Relaxed structures: Pnnm CuSe2(010) on Fm-3m BaTe(100)

4 cells of CuSe2(010) on 3 of BaTe(100), with [100] along [011]; the film is strained by −0.4% and −0.8% in the plane and +1.2% along its normal. The learned potential PET-MAD placed the film on the substrate, for up to three pairs of terminations. DFT then relaxed up to 6 Å on each side of the interface, with the rest of the substrate held and the rest of the film rigid, and the same atoms of each slab alone.

The interface (18 Ba, 16 Cu, 32 Se and 18 Te atoms), relaxed in r2SCAN+rVV10:
84
Lattice="4.9642 0 0 0 14.8927 0 0 0 44.8" pbc="T T F"
Te 0.005 0.005 6.704
Te 0.005 4.969 6.704
Te 0.005 9.933 6.704
Ba 2.488 2.485 6.783
Ba 2.488 7.449 6.783
Ba 2.488 12.414 6.783
Ba 0.006 0.006 10.184
Te 2.486 2.488 10.205
Ba 0.006 4.97 10.184
Te 2.486 7.453 10.205
Ba 0.006 9.934 10.184
Te 2.486 12.417 10.205
Te 0 0 13.707
Ba 2.482 2.482 13.707
Te 0 4.964 13.707
Ba 2.482 7.446 13.707
Te 0 9.928 13.707
Ba 2.482 12.411 13.707
Ba 0 0 17.217
Te 2.482 2.482 17.217
Ba 0 4.964 17.217
Te 2.482 7.446 17.217
Ba 0 9.928 17.217
Te 2.482 12.411 17.217
Ba 2.507 2.49 20.746
Te 0.023 4.963 20.739
Ba 2.508 7.441 20.727
Te 0.023 9.92 20.735
Ba 2.507 12.394 20.745
Te 0.022 14.889 20.691
Ba 0.079 14.886 24.13
Ba 0.053 4.988 24.242
Te 2.518 7.439 24.227
Ba 0.054 9.891 24.234
Te 2.516 2.482 24.274
Te 2.516 12.396 24.272
Se 4.425 7.412 27.022
Se 4.32 3.656 27.2
Se 4.314 11.165 27.209
Se 4.221 14.856 27.298
Cu 2.98 5.58 28.033
Cu 2.977 9.239 28.035
Cu 2.859 1.849 28.092
Cu 2.855 12.974 28.095
Se 1.337 3.742 28.524
Se 1.384 7.409 28.497
Se 1.335 11.08 28.523
Se 1.289 14.859 28.515
Se 3.863 1.835 30.395
Se 3.898 5.559 30.362
Se 3.897 9.261 30.363
Se 3.863 12.987 30.396
Cu 0.489 7.41 31.025
Cu 0.466 3.697 31.053
Cu 0.464 11.124 31.057
Cu 0.441 14.857 31.074
Se 1.976 1.834 31.768
Se 2.01 5.562 31.753
Se 2.009 9.259 31.754
Se 1.975 12.989 31.768
Se 4.478 3.686 33.506
Se 4.478 7.409 33.506
Se 4.478 11.133 33.506
Se 4.478 14.856 33.506
Cu 2.945 1.828 34.23
Cu 2.945 5.551 34.23
Cu 2.945 9.275 34.23
Cu 2.945 12.998 34.23
Se 1.404 3.689 34.881
Se 1.404 7.412 34.881
Se 1.404 11.136 34.881
Se 1.404 14.859 34.881
Se 3.815 1.828 36.8
Se 3.815 5.551 36.8
Se 3.815 9.274 36.8
Se 3.815 12.997 36.8
Cu 0.496 3.69 37.183
Cu 0.496 7.413 37.183
Cu 0.496 11.136 37.183
Cu 0.496 14.86 37.183
Se 1.855 1.829 38.102
Se 1.855 5.552 38.102
Se 1.855 9.276 38.102
Se 1.855 12.999 38.102

The strained slab of Pnnm CuSe2(010) alone (16 Cu and 32 Se atoms), relaxed in r2SCAN+rVV10:
48
Lattice="4.9642 0 0 0 14.8927 0 0 0 24" pbc="T T F"
Se 4.369 3.686 6.524
Se 4.369 7.409 6.524
Se 4.368 11.132 6.524
Se 4.368 14.855 6.525
Cu 3.012 1.824 7.44
Cu 3.012 5.548 7.44
Cu 3.011 9.271 7.44
Cu 3.011 12.994 7.44
Se 1.394 3.686 7.801
Se 1.393 7.409 7.801
Se 1.393 11.132 7.801
Se 1.393 14.855 7.802
Se 3.922 1.824 9.741
Se 3.922 5.547 9.741
Se 3.922 9.27 9.741
Se 3.922 12.993 9.741
Cu 0.493 3.685 10.43
Cu 0.494 7.409 10.428
Cu 0.493 11.132 10.428
Cu 0.494 14.855 10.426
Se 2.019 1.824 11.109
Se 2.019 5.547 11.109
Se 2.019 9.27 11.109
Se 2.019 12.993 11.109
Se 4.504 3.683 12.864
Se 4.504 7.407 12.864
Se 4.504 11.13 12.864
Se 4.504 14.853 12.864
Cu 2.971 1.825 13.589
Cu 2.971 5.548 13.589
Cu 2.971 9.272 13.589
Cu 2.971 12.995 13.589
Se 1.431 3.686 14.239
Se 1.431 7.409 14.239
Se 1.431 11.133 14.239
Se 1.431 14.856 14.239
Se 3.841 1.825 16.158
Se 3.841 5.548 16.158
Se 3.841 9.271 16.158
Se 3.841 12.994 16.158
Cu 0.523 3.687 16.541
Cu 0.523 7.41 16.541
Cu 0.523 11.133 16.541
Cu 0.523 14.856 16.541
Se 1.881 1.826 17.46
Se 1.881 5.549 17.46
Se 1.881 9.273 17.46
Se 1.881 12.996 17.46
